Relaxed structures from a DFT study of B on Al's site next to a vacancy of N in AlN (P63mc)

They can include metastable forms and reference structures, such as a clean host or a free molecule. Learned potentials proposed many of the starting structures, and made any amorphous part.

A periodic cell (Al149BN149, charge +1), relaxed in DD-r2SCAN (23.6% exact exchange):
299
Lattice="15.468 0 0 -7.734 13.3956 0 0 0 14.8518" pbc="T T T"
Al 9.301 1.714 0.024
Al 0.026 1.802 0.006
Al 12.421 1.786 0.023
Al -1.546 4.46 0.001
Al 10.825 4.451 0.007
Al 9.273 7.14 0.001
Al 7.72 9.829 0.007
Al 4.587 9.878 0.024
Al -6.192 12.506 0.001
Al 6.21 12.544 0.023
B 3.504 12.74 0.189
N 3.17 12.547 1.661
N 1.553 9.85 1.842
N 0.025 12.495 1.842
N 0.015 1.795 1.895
N 3.104 1.789 1.889
N 6.198 1.78 1.883
N 9.292 1.777 1.895
N 12.398 1.798 1.898
N -1.541 4.47 1.89
N 1.554 4.473 1.889
N 4.647 4.47 1.888
N 7.74 4.462 1.888
N 10.832 4.462 1.895
N -3.095 7.143 1.889
N 9.279 7.144 1.891
N 0.003 7.152 1.886
N 3.094 7.158 1.883
N 6.187 7.152 1.888
N -4.643 9.823 1.889
N -1.55 9.822 1.878
N 4.638 9.838 1.895
N 7.733 9.829 1.895
N -6.181 12.506 1.89
N -3.086 12.502 1.886
N 6.209 12.518 1.898
Al 1.583 11.631 2.389
Al 1.559 0.897 2.479
Al 4.647 0.893 2.473
Al 7.738 0.887 2.464
Al 10.847 0.92 2.454
Al 13.946 0.908 2.493
Al 0.01 3.582 2.479
Al 3.1 3.576 2.474
Al 6.192 3.571 2.472
Al 9.284 3.574 2.477
Al 12.384 3.586 2.486
Al -1.545 6.257 2.475
Al 1.55 6.258 2.473
Al 4.641 6.256 2.472
Al 7.733 6.251 2.473
Al 10.826 6.251 2.478
Al -3.097 8.929 2.472
Al 0.001 8.941 2.458
Al 3.091 8.938 2.464
Al 6.189 8.933 2.477
Al 9.28 8.93 2.478
Al -4.635 11.609 2.475
Al -1.537 11.606 2.458
Al 4.673 11.614 2.454
Al 7.75 11.611 2.486
N 10.838 0.882 4.337
N 0.01 8.942 4.348
N -1.533 11.613 4.348
N 1.581 11.63 4.294
N 4.636 11.625 4.337
N 1.552 0.895 4.369
N 4.647 0.894 4.363
N 7.74 0.89 4.351
N 13.93 0.898 4.374
N 0.004 3.577 4.369
N 3.097 3.575 4.365
N 6.191 3.571 4.363
N 9.285 3.568 4.366
N 12.377 3.574 4.372
N -1.544 6.255 4.365
N 1.55 6.257 4.363
N 4.641 6.256 4.363
N 7.732 6.251 4.365
N 10.827 6.25 4.368
N -3.092 8.932 4.362
N 3.093 8.938 4.351
N 6.185 8.936 4.366
N 9.279 8.931 4.368
N -4.636 11.611 4.365
N 7.736 11.612 4.372
Al 6.193 1.785 4.948
Al 9.286 1.782 4.942
Al 4.644 4.468 4.949
Al -3.094 7.145 4.95
Al 0.004 7.151 4.944
Al 3.095 7.151 4.948
Al -4.64 9.824 4.95
Al -1.544 9.826 4.94
Al 1.554 9.839 4.927
Al 4.639 9.831 4.942
Al -3.086 12.503 4.944
Al 0.016 12.502 4.928
Al 0.009 1.792 4.959
Al 3.1 1.789 4.951
Al 12.381 1.788 4.953
Al -1.543 4.469 4.956
Al 1.552 4.47 4.951
Al 7.736 4.464 4.952
Al 10.828 4.466 4.956
Al 6.187 7.147 4.952
Al 9.279 7.144 4.953
Al 7.734 9.825 4.956
Al -6.182 12.505 4.956
Al 3.102 12.508 4.956
Al 6.191 12.508 4.953
N -0.001 1.786 6.849
N 3.096 1.787 6.842
N 6.194 1.783 6.84
N 9.286 1.78 6.835
N 12.371 1.782 6.844
N -1.548 4.464 6.846
N 1.549 4.468 6.842
N 4.643 4.467 6.841
N 7.737 4.463 6.845
N 10.826 4.461 6.848
N -3.096 7.143 6.84
N 0 7.147 6.836
N 6.186 7.148 6.845
N 9.278 7.143 6.844
N 3.094 7.152 6.84
N -4.644 9.823 6.84
N -1.548 9.823 6.832
N 1.547 9.832 6.824
N 4.637 9.832 6.835
N 7.729 9.825 6.848
N -6.19 12.503 6.846
N -3.092 12.501 6.836
N 0.007 12.499 6.824
N 3.092 12.502 6.84
N 6.181 12.503 6.844
Al 1.549 0.894 7.428
Al 4.643 0.892 7.422
Al 7.739 0.89 7.423
Al 10.828 0.891 7.435
Al 13.92 0.893 7.434
Al 0.002 3.574 7.428
Al 3.096 3.574 7.425
Al 6.189 3.571 7.427
Al 9.28 3.566 7.431
Al 12.374 3.569 7.432
Al 10.825 6.249 7.427
Al -1.548 6.252 7.423
Al 1.547 6.255 7.422
Al 4.64 6.254 7.427
Al 7.732 6.25 7.429
Al -3.097 8.929 7.42
Al -0.001 8.933 7.415
Al 3.093 8.937 7.423
Al 6.181 8.934 7.431
Al 9.277 8.93 7.427
Al -4.641 11.609 7.423
Al -1.546 11.609 7.415
Al 1.545 11.609 7.425
Al 4.639 11.611 7.435
Al 7.73 11.611 7.432
N 1.546 0.893 9.319
N 4.641 0.892 9.315
N 7.739 0.887 9.324
N 10.825 0.881 9.329
N 13.915 0.89 9.332
N -0.001 3.572 9.319
N 3.094 3.573 9.317
N 6.187 3.57 9.32
N 9.279 3.558 9.328
N 12.37 3.56 9.328
N -1.552 6.246 9.315
N 7.728 6.248 9.323
N 10.821 6.245 9.319
N 1.546 6.253 9.315
N 4.638 6.254 9.32
N -3.102 8.926 9.312
N -0.006 8.928 9.309
N 3.091 8.938 9.324
N 6.173 8.937 9.328
N 9.271 8.929 9.319
N -4.648 11.608 9.315
N -1.552 11.607 9.309
N 1.536 11.604 9.316
N 4.628 11.614 9.329
N 7.721 11.613 9.328
Al 0 1.787 9.901
Al 3.094 1.787 9.898
Al 6.187 1.783 9.899
Al 9.286 1.775 9.92
Al 12.367 1.777 9.918
Al -1.55 4.46 9.901
Al 1.547 4.466 9.898
Al 4.641 4.466 9.901
Al 7.734 4.461 9.906
Al 10.824 4.46 9.905
Al -3.1 7.139 9.897
Al -0.006 7.139 9.893
Al 3.091 7.146 9.899
Al 6.183 7.147 9.906
Al 9.276 7.142 9.902
Al -4.648 9.821 9.897
Al -1.557 9.818 9.889
Al 1.535 9.819 9.895
Al 4.633 9.834 9.92
Al 7.727 9.824 9.905
Al -6.193 12.503 9.901
Al -3.102 12.501 9.893
Al -0.01 12.496 9.895
Al 3.075 12.492 9.907
Al 6.175 12.502 9.918
N -0.001 1.786 11.794
N 3.095 1.787 11.791
N 6.192 1.78 11.794
N 9.303 1.755 11.832
N 12.356 1.76 11.825
N -1.555 4.453 11.795
N 1.548 4.467 11.791
N 4.644 4.468 11.794
N 7.741 4.456 11.802
N 10.823 4.454 11.798
N -3.103 7.135 11.79
N -0.01 7.134 11.785
N 9.274 7.141 11.795
N 3.09 7.153 11.794
N 6.182 7.156 11.802
N -4.654 9.82 11.79
N -1.565 9.814 11.781
N 1.525 9.811 11.797
N 7.722 9.826 11.798
N 4.624 9.859 11.832
N -6.202 12.503 11.795
N -3.108 12.5 11.785
N -0.022 12.49 11.797
N 3.042 12.473 11.812
N 6.155 12.501 11.825
Al 10.834 0.832 12.417
Al 1.549 0.894 12.375
Al 4.638 0.889 12.371
Al 7.731 0.882 12.373
Al 13.929 0.898 12.384
Al 0.002 3.574 12.375
Al 3.095 3.574 12.374
Al 6.188 3.568 12.376
Al 9.286 3.554 12.386
Al 12.367 3.561 12.377
Al -1.557 6.242 12.372
Al 7.729 6.249 12.378
Al 10.819 6.243 12.376
Al 1.542 6.252 12.371
Al 4.637 6.254 12.376
Al -3.112 8.92 12.369
Al -0.028 8.913 12.365
Al 3.082 8.935 12.373
Al 6.174 8.944 12.386
Al 9.269 8.928 12.376
Al -4.655 11.606 12.372
Al -1.576 11.594 12.365
Al 1.498 11.582 12.385
Al 4.59 11.647 12.417
Al 7.72 11.61 12.377
N 7.759 0.847 14.262
N 1.556 0.895 14.267
N 4.648 0.888 14.262
N 13.948 0.909 14.276
N 9.301 3.51 14.28
N 12.366 3.547 14.271
N 0.005 3.58 14.267
N 3.099 3.576 14.266
N 6.195 3.56 14.267
N -1.558 6.241 14.264
N 7.725 6.247 14.271
N 10.816 6.235 14.269
N 1.545 6.261 14.262
N 4.633 6.265 14.267
N -3.116 8.918 14.261
N -0.031 8.916 14.254
N 9.26 8.929 14.269
N 3.066 8.976 14.262
N 6.143 8.979 14.28
N -4.655 11.606 14.264
N -1.576 11.591 14.254
N 7.708 11.615 14.271
N 10.896 0.674 14.378
N 4.485 11.779 14.378
Al 3.104 1.789 14.85
Al 6.198 1.77 14.846
Al 1.554 4.473 14.85
Al 4.647 4.469 14.849
Al -0.01 7.134 14.848
Al 3.085 7.162 14.846
Al -1.574 9.808 14.842
Al 1.494 9.846 14.804
Al -0.008 12.447 14.804
Al -3.108 12.5 14.848
Al 7.743 4.448 14.85
Al -3.106 7.134 14.85
Al 6.176 7.162 14.85
Al -4.656 9.819 14.85

A periodic cell (Al149BN149, net moment 1 μB), relaxed in DD-r2SCAN (23.6% exact exchange):
299
Lattice="15.468 0 0 -7.734 13.3956 0 0 0 14.8518" pbc="T T T"
Al 9.315 1.702 0.017
Al 0.018 1.797 0.008
Al 3.104 1.789 -0.001
Al 12.398 1.763 0.024
Al 7.745 4.445 -0.001
Al 10.827 4.445 0.006
Al -1.549 4.455 0.002
Al 1.554 4.473 -0.001
Al -3.104 7.133 -0.001
Al -0.009 7.133 -0.001
Al 9.272 7.14 0.002
Al 6.175 7.164 -0.001
Al -4.656 9.82 -0.001
Al 7.716 9.833 0.006
Al 4.585 9.896 0.017
Al -6.198 12.506 0.002
Al -3.108 12.501 -0.001
Al 6.178 12.535 0.024
B 3.314 12.63 0.149
N 3.176 12.551 1.746
N 1.55 9.858 1.835
N 0.031 12.489 1.835
N 0.018 1.797 1.898
N 3.105 1.79 1.891
N 6.201 1.779 1.882
N 9.296 1.777 1.896
N 12.404 1.804 1.905
N -1.539 4.472 1.894
N 1.555 4.474 1.891
N 4.648 4.47 1.889
N 7.741 4.462 1.889
N 10.832 4.463 1.896
N -3.095 7.143 1.89
N 9.28 7.144 1.892
N 0.004 7.152 1.889
N 3.094 7.161 1.882
N 6.188 7.153 1.889
N -4.643 9.823 1.89
N -1.551 9.821 1.878
N 4.64 9.842 1.896
N 7.734 9.829 1.896
N -6.178 12.507 1.894
N -3.086 12.503 1.889
N 6.217 12.52 1.905
Al 0.008 8.948 2.449
Al -1.528 11.608 2.449
Al 1.606 11.644 2.387
Al 1.559 0.897 2.479
Al 4.65 0.893 2.471
Al 7.748 0.88 2.453
Al 10.86 0.904 2.454
Al 13.942 0.906 2.491
Al 0.009 3.581 2.479
Al 3.101 3.577 2.474
Al 6.194 3.568 2.469
Al 9.286 3.566 2.474
Al 12.385 3.583 2.484
Al -1.543 6.258 2.475
Al 1.551 6.261 2.471
Al 4.64 6.26 2.469
Al 7.732 6.251 2.472
Al 10.826 6.25 2.477
Al -3.095 8.93 2.47
Al 6.184 8.939 2.474
Al 9.279 8.931 2.477
Al 3.089 8.95 2.453
Al -4.633 11.61 2.475
Al 4.666 11.633 2.454
Al 7.748 11.614 2.484
N 7.741 0.889 4.347
N 10.839 0.891 4.349
N 0.01 8.942 4.345
N 3.093 8.939 4.347
N -1.533 11.613 4.345
N 1.577 11.628 4.305
N 4.644 11.621 4.349
N 1.554 0.896 4.371
N 4.647 0.895 4.363
N 13.932 0.9 4.378
N 0.005 3.578 4.371
N 3.098 3.575 4.366
N 6.191 3.571 4.362
N 9.284 3.57 4.366
N 12.379 3.577 4.374
N -1.544 6.256 4.366
N 1.551 6.257 4.363
N 4.641 6.256 4.362
N 7.733 6.251 4.366
N 10.827 6.251 4.369
N -3.092 8.932 4.362
N 6.187 8.935 4.366
N 9.28 8.931 4.369
N -4.635 11.61 4.366
N 7.74 11.612 4.374
Al 6.196 1.783 4.943
Al 9.288 1.781 4.938
Al 4.645 4.468 4.947
Al 7.737 4.464 4.95
Al -3.093 7.146 4.949
Al 6.187 7.148 4.95
Al 0.005 7.154 4.94
Al 3.095 7.154 4.943
Al -4.639 9.824 4.949
Al -1.541 9.827 4.934
Al 1.554 9.842 4.924
Al 4.639 9.833 4.938
Al -3.083 12.502 4.94
Al 0.019 12.5 4.924
Al 3.104 12.509 4.947
Al 0.008 1.791 4.959
Al 3.101 1.789 4.95
Al 12.38 1.788 4.952
Al -1.543 4.47 4.955
Al 1.552 4.471 4.95
Al 10.829 4.465 4.954
Al 9.28 7.144 4.952
Al 7.734 9.825 4.954
Al -6.181 12.505 4.955
Al 6.191 12.507 4.952
N 0.001 1.787 6.85
N 3.096 1.787 6.842
N 6.193 1.784 6.838
N 9.285 1.781 6.835
N 12.372 1.783 6.845
N -1.548 4.464 6.846
N 1.549 4.468 6.842
N 4.643 4.467 6.84
N 7.736 4.464 6.843
N 10.827 4.462 6.847
N -3.096 7.143 6.84
N 0 7.147 6.834
N 6.186 7.148 6.843
N 9.278 7.143 6.844
N 3.094 7.151 6.838
N -4.643 9.823 6.84
N -1.548 9.823 6.828
N 1.547 9.83 6.823
N 4.638 9.83 6.835
N 7.73 9.825 6.847
N -6.189 12.503 6.846
N -3.092 12.501 6.834
N 0.006 12.5 6.823
N 3.093 12.502 6.836
N 6.183 12.503 6.845
Al 1.549 0.894 7.429
Al 4.644 0.892 7.421
Al 7.739 0.889 7.421
Al 10.827 0.889 7.432
Al 13.919 0.892 7.435
Al 0.001 3.574 7.429
Al 3.096 3.574 7.425
Al 6.189 3.571 7.425
Al 9.281 3.565 7.429
Al 12.373 3.568 7.432
Al 10.825 6.249 7.427
Al -1.548 6.252 7.423
Al 1.547 6.256 7.421
Al 4.64 6.254 7.425
Al 7.732 6.25 7.429
Al -3.095 8.93 7.42
Al 0 8.934 7.414
Al 3.093 8.938 7.421
Al 6.181 8.934 7.429
Al 9.277 8.93 7.427
Al -4.641 11.609 7.423
Al -1.544 11.609 7.414
Al 1.547 11.61 7.421
Al 4.636 11.612 7.432
Al 7.729 11.612 7.432
N 1.545 0.893 9.32
N 4.64 0.891 9.314
N 7.737 0.888 9.318
N 10.823 0.878 9.326
N 13.914 0.89 9.33
N -0.001 3.571 9.32
N 3.094 3.573 9.317
N 6.187 3.57 9.319
N 9.279 3.559 9.325
N 12.37 3.56 9.327
N -1.552 6.246 9.315
N 7.728 6.248 9.322
N 10.821 6.245 9.319
N 1.545 6.253 9.314
N 4.637 6.253 9.319
N -3.102 8.926 9.312
N -0.006 8.928 9.307
N 3.091 8.936 9.318
N 6.175 8.936 9.325
N 9.272 8.929 9.319
N -4.648 11.608 9.315
N -1.553 11.606 9.307
N 1.536 11.604 9.31
N 4.625 11.614 9.326
N 7.721 11.612 9.327
Al -0.003 1.785 9.905
Al 3.093 1.786 9.9
Al 6.188 1.782 9.9
Al 9.286 1.773 9.92
Al 12.363 1.773 9.922
Al -1.552 4.459 9.904
Al 1.546 4.466 9.9
Al 4.641 4.466 9.902
Al 7.734 4.46 9.906
Al 10.824 4.458 9.907
Al -3.099 7.14 9.899
Al -0.006 7.141 9.896
Al 3.09 7.148 9.9
Al 6.182 7.148 9.906
Al 9.276 7.142 9.904
Al -4.648 9.821 9.899
Al -1.555 9.819 9.893
Al 1.536 9.821 9.896
Al 4.632 9.835 9.92
Al 7.725 9.825 9.907
Al -6.195 12.502 9.904
Al -3.1 12.5 9.896
Al -0.007 12.495 9.896
Al 3.071 12.49 9.923
Al 6.17 12.5 9.922
N -0.004 1.784 11.795
N 3.093 1.786 11.792
N 6.19 1.781 11.793
N 9.297 1.76 11.822
N 12.352 1.759 11.821
N -1.556 4.452 11.796
N 1.546 4.465 11.792
N 4.643 4.467 11.795
N 7.739 4.457 11.801
N 10.823 4.454 11.799
N -3.103 7.135 11.791
N -0.011 7.133 11.786
N 3.09 7.15 11.793
N 9.274 7.141 11.796
N 6.182 7.153 11.801
N -4.654 9.82 11.791
N -1.564 9.814 11.782
N 1.527 9.806 11.787
N 7.722 9.826 11.799
N 4.625 9.852 11.822
N -6.204 12.502 11.796
N -3.109 12.499 11.786
N -0.025 12.495 11.787
N 3.033 12.468 11.823
N 6.152 12.498 11.821
Al 10.825 0.83 12.445
Al 1.545 0.894 12.378
Al 4.638 0.888 12.373
Al 7.734 0.88 12.373
Al 13.92 0.893 12.392
Al -0.001 3.571 12.378
Al 3.094 3.573 12.376
Al 6.188 3.567 12.378
Al 9.284 3.551 12.388
Al 12.366 3.554 12.384
Al -1.557 6.24 12.376
Al 7.728 6.248 12.38
Al 10.819 6.241 12.379
Al 1.541 6.253 12.373
Al 4.635 6.255 12.378
Al -3.109 8.922 12.372
Al -0.023 8.917 12.373
Al 3.082 8.937 12.373
Al 6.17 8.945 12.388
Al 9.267 8.929 12.379
Al -4.655 11.607 12.376
Al -1.57 11.597 12.373
Al 1.485 11.575 12.429
Al 4.584 11.639 12.445
Al 7.714 11.612 12.384
N 7.761 0.837 14.258
N 1.555 0.896 14.27
N 4.646 0.889 14.263
N 13.947 0.908 14.278
N 9.296 3.516 14.28
N 12.37 3.548 14.275
N 0.007 3.579 14.27
N 3.099 3.576 14.267
N 6.194 3.557 14.268
N -1.558 6.237 14.267
N 7.724 6.246 14.272
N 10.815 6.235 14.271
N 1.546 6.258 14.263
N 4.63 6.266 14.268
N -3.117 8.917 14.263
N -0.035 8.902 14.258
N 9.26 8.929 14.271
N 3.059 8.982 14.258
N 6.145 8.972 14.28
N -4.659 11.607 14.267
N -1.589 11.594 14.258
N 7.711 11.618 14.275
N 10.889 0.726 14.368
N 4.526 11.747 14.368
Al 6.206 1.76 14.844
Al 4.647 4.469 14.849
Al 3.08 7.175 14.844
Al -1.569 9.811 14.839
Al 1.487 9.894 14.784
Al 0.031 12.416 14.784

A periodic cell (Al149BN149, charge -1), relaxed in DD-r2SCAN (23.6% exact exchange):
299
Lattice="15.468 0 0 -7.734 13.3956 0 0 0 14.8518" pbc="T T T"
Al 12.39 1.739 0.04
Al 0.006 1.777 0.004
Al 3.095 1.783 0.002
Al 6.172 1.789 0.002
Al 9.227 1.768 0.035
Al -1.554 4.447 0.004
Al 1.546 4.461 -0.001
Al 4.635 4.468 0.001
Al 7.734 4.46 0.005
Al 10.827 4.453 0.013
Al -3.087 7.147 0
Al 9.284 7.144 0.001
Al -4.627 9.828 -0.001
Al -6.159 12.501 0.001
Al -3.033 12.504 0.004
Al 0.283 12.575 0.045
B 2.506 13.05 0.403
N 1.547 9.885 1.814
N 3.062 12.631 1.772
N 0.008 1.796 1.897
N 3.094 1.793 1.896
N 6.178 1.802 1.898
N 9.259 1.829 1.931
N 12.389 1.813 1.923
N -1.542 4.476 1.897
N 1.547 4.472 1.892
N 4.634 4.476 1.894
N 7.725 4.482 1.898
N 10.828 4.476 1.906
N -3.092 7.149 1.893
N 0.005 7.156 1.888
N 3.087 7.16 1.88
N 6.182 7.153 1.891
N 9.28 7.15 1.894
N -4.638 9.828 1.893
N -1.548 9.83 1.888
N 4.63 9.842 1.873
N 7.733 9.83 1.885
N -6.178 12.509 1.895
N -3.096 12.512 1.898
N -0.028 12.523 1.943
N 6.207 12.527 1.881
Al 4.619 11.663 2.344
Al 0.014 8.959 2.439
Al 3.082 8.962 2.428
Al 1.544 11.663 2.431
Al 1.55 0.897 2.477
Al 4.64 0.898 2.479
Al 7.72 0.908 2.497
Al 13.931 0.901 2.48
Al 10.829 0.972 2.508
Al 0.003 3.579 2.478
Al 3.092 3.578 2.476
Al 6.181 3.584 2.479
Al 9.27 3.603 2.494
Al 12.381 3.594 2.488
Al -1.541 6.264 2.474
Al 1.548 6.261 2.468
Al 4.633 6.266 2.468
Al 7.727 6.266 2.477
Al 10.828 6.263 2.479
Al -3.088 8.937 2.47
Al 9.278 8.939 2.47
Al 6.175 8.95 2.456
Al -4.636 11.615 2.473
Al -1.551 11.617 2.469
Al 7.733 11.618 2.462
N 0.007 8.943 4.341
N 3.082 8.943 4.332
N 1.558 11.626 4.336
N 4.617 11.639 4.288
N 1.546 0.898 4.37
N 4.639 0.899 4.373
N 7.728 0.91 4.386
N 10.824 0.913 4.379
N 13.922 0.904 4.371
N -0.001 3.578 4.371
N 3.092 3.577 4.368
N 6.184 3.582 4.373
N 9.278 3.59 4.385
N 12.374 3.585 4.38
N -1.546 6.258 4.367
N 1.546 6.256 4.359
N 4.636 6.26 4.36
N 7.731 6.262 4.369
N 10.827 6.259 4.372
N -3.093 8.933 4.364
N 6.181 8.943 4.351
N 9.28 8.936 4.364
N -4.642 11.613 4.368
N -1.553 11.612 4.37
N 7.73 11.616 4.359
Al 1.546 4.471 4.949
Al 4.636 4.475 4.949
Al 0.003 7.157 4.936
Al 3.09 7.16 4.931
Al 6.181 7.159 4.941
Al -4.64 9.828 4.948
Al -1.544 9.828 4.939
Al 1.548 9.841 4.928
Al 7.73 9.831 4.939
Al 4.629 9.851 4.9
Al -6.191 12.504 4.948
Al 0.001 12.508 4.932
Al 3.094 12.514 4.94
Al 6.171 12.505 4.921
Al 0 1.789 4.955
Al 3.092 1.79 4.953
Al 6.182 1.794 4.961
Al 9.273 1.801 4.964
Al 12.378 1.797 4.96
Al -1.545 4.473 4.958
Al 7.729 4.477 4.96
Al 10.827 4.476 4.965
Al -3.093 7.151 4.952
Al 9.279 7.152 4.952
Al -3.094 12.505 4.951
N -0.003 1.785 6.847
N 3.092 1.786 6.844
N 12.371 1.786 6.849
N -1.55 4.463 6.849
N 1.545 4.465 6.841
N 4.638 4.467 6.84
N -3.094 7.145 6.844
N -0.002 7.145 6.83
N 3.092 7.147 6.824
N 6.186 7.148 6.833
N 9.281 7.146 6.844
N -4.64 9.824 6.841
N -1.547 9.823 6.832
N 1.545 9.827 6.822
N 4.638 9.835 6.805
N 7.734 9.825 6.831
N -6.188 12.502 6.84
N -3.093 12.503 6.843
N 0.003 12.503 6.831
N 3.093 12.505 6.828
N 6.179 12.501 6.823
N 6.186 1.788 6.852
N 9.282 1.788 6.854
N 7.734 4.468 6.851
N 10.828 4.466 6.857
Al 1.545 0.891 7.428
Al 4.639 0.891 7.43
Al 7.736 0.889 7.432
Al 10.826 0.887 7.438
Al 13.915 0.888 7.429
Al -0.002 3.57 7.43
Al 3.092 3.573 7.426
Al 6.185 3.575 7.43
Al 9.28 3.57 7.441
Al 12.372 3.567 7.442
Al -1.547 6.251 7.426
Al 1.547 6.254 7.416
Al 4.639 6.255 7.417
Al 7.732 6.255 7.428
Al 10.827 6.252 7.434
Al -3.092 8.932 7.426
Al -0.001 8.931 7.413
Al 3.097 8.935 7.401
Al 6.181 8.938 7.408
Al 9.279 8.934 7.425
Al -4.64 11.61 7.428
Al -1.542 11.61 7.421
Al 1.549 11.611 7.418
Al 4.635 11.611 7.422
Al 7.728 11.611 7.417
N 1.545 0.889 9.318
N 4.64 0.886 9.319
N 7.739 0.884 9.326
N 10.824 0.87 9.33
N 13.912 0.887 9.322
N -0.003 3.565 9.321
N 3.093 3.567 9.316
N 6.188 3.57 9.318
N 9.282 3.559 9.333
N 12.369 3.552 9.337
N -1.551 6.239 9.317
N 1.546 6.244 9.307
N 4.642 6.246 9.307
N 7.736 6.246 9.319
N 10.828 6.244 9.325
N -3.092 8.927 9.318
N -0.007 8.919 9.299
N 3.1 8.92 9.286
N 6.189 8.927 9.299
N 9.282 8.928 9.317
N -4.635 11.607 9.319
N -1.538 11.606 9.313
N 1.55 11.596 9.305
N 4.635 11.604 9.31
N 7.733 11.607 9.308
Al -0.006 1.776 9.906
Al 3.093 1.78 9.903
Al 6.188 1.78 9.9
Al 9.289 1.768 9.929
Al 12.36 1.761 9.936
Al -1.552 4.452 9.911
Al 1.545 4.459 9.9
Al 4.641 4.462 9.901
Al 7.735 4.459 9.909
Al 10.826 4.456 9.917
Al -3.093 7.141 9.906
Al -0.002 7.135 9.895
Al 3.094 7.139 9.889
Al 6.187 7.144 9.897
Al 9.281 7.142 9.906
Al -4.638 9.821 9.905
Al -1.542 9.823 9.904
Al 1.549 9.805 9.873
Al 4.64 9.817 9.895
Al 7.731 9.821 9.9
Al -6.187 12.496 9.904
Al -3.082 12.495 9.911
Al 0.015 12.489 9.914
Al 3.086 12.478 9.937
Al 6.181 12.493 9.909
N 1.546 9.759 11.742
N 12.341 1.743 11.842
N -0.006 1.775 11.796
N 3.094 1.779 11.792
N 6.184 1.783 11.782
N 9.299 1.76 11.825
N -1.559 4.442 11.802
N 1.543 4.452 11.79
N 4.641 4.457 11.79
N 7.74 4.453 11.8
N 10.827 4.454 11.808
N -3.093 7.139 11.797
N -0.008 7.118 11.783
N 3.095 7.121 11.777
N 6.191 7.133 11.786
N 9.284 7.139 11.796
N -4.635 9.82 11.794
N -1.54 9.823 11.793
N 4.642 9.8 11.768
N 7.736 9.817 11.789
N 3.07 12.45 11.831
N -6.177 12.495 11.792
N -3.071 12.494 11.802
N 0.029 12.489 11.804
N 6.19 12.495 11.784
Al 1.547 0.884 12.379
Al 4.645 0.887 12.38
Al 7.728 0.884 12.38
Al 13.917 0.869 12.393
Al 12.363 3.541 12.398
Al -0.004 3.558 12.381
Al 3.094 3.565 12.377
Al 6.188 3.564 12.381
Al 9.284 3.551 12.395
Al -1.552 6.233 12.38
Al 1.546 6.24 12.37
Al 4.643 6.244 12.373
Al 7.736 6.244 12.379
Al 10.829 6.243 12.385
Al -3.085 8.931 12.382
Al -0.003 8.907 12.368
Al 3.103 8.911 12.356
Al 6.185 8.926 12.382
Al 9.284 8.929 12.38
Al 1.541 11.513 12.446
Al -4.624 11.608 12.384
Al -1.509 11.61 12.42
Al 4.642 11.584 12.444
Al 7.733 11.605 12.385
Al 10.807 0.806 12.471
N 7.691 0.94 14.241
N 3.096 8.92 14.241
N 4.771 11.531 14.242
N 1.555 0.893 14.269
N 4.635 0.896 14.269
N 13.936 0.888 14.278
N 12.364 3.536 14.289
N 0 3.565 14.272
N 3.092 3.569 14.268
N 6.18 3.58 14.272
N 9.284 3.558 14.286
N -1.553 6.231 14.27
N 1.546 6.24 14.261
N 4.638 6.247 14.265
N 7.742 6.24 14.27
N 10.833 6.244 14.276
N -3.079 8.936 14.271
N -0.013 8.89 14.253
N 6.206 8.895 14.266
N 9.293 8.928 14.27
N -4.601 11.614 14.273
N -1.457 11.639 14.3
N 7.783 11.61 14.268
N 10.814 0.802 14.416
Al 1.537 9.874 14.73
Al -0.001 7.13 14.847
Al 6.19 7.135 14.85
Al 3.089 7.151 14.839
Al -1.517 9.848 14.845
Al 4.647 9.842 14.82
Al 7.732 9.825 14.84
Al 6.184 12.475 14.829
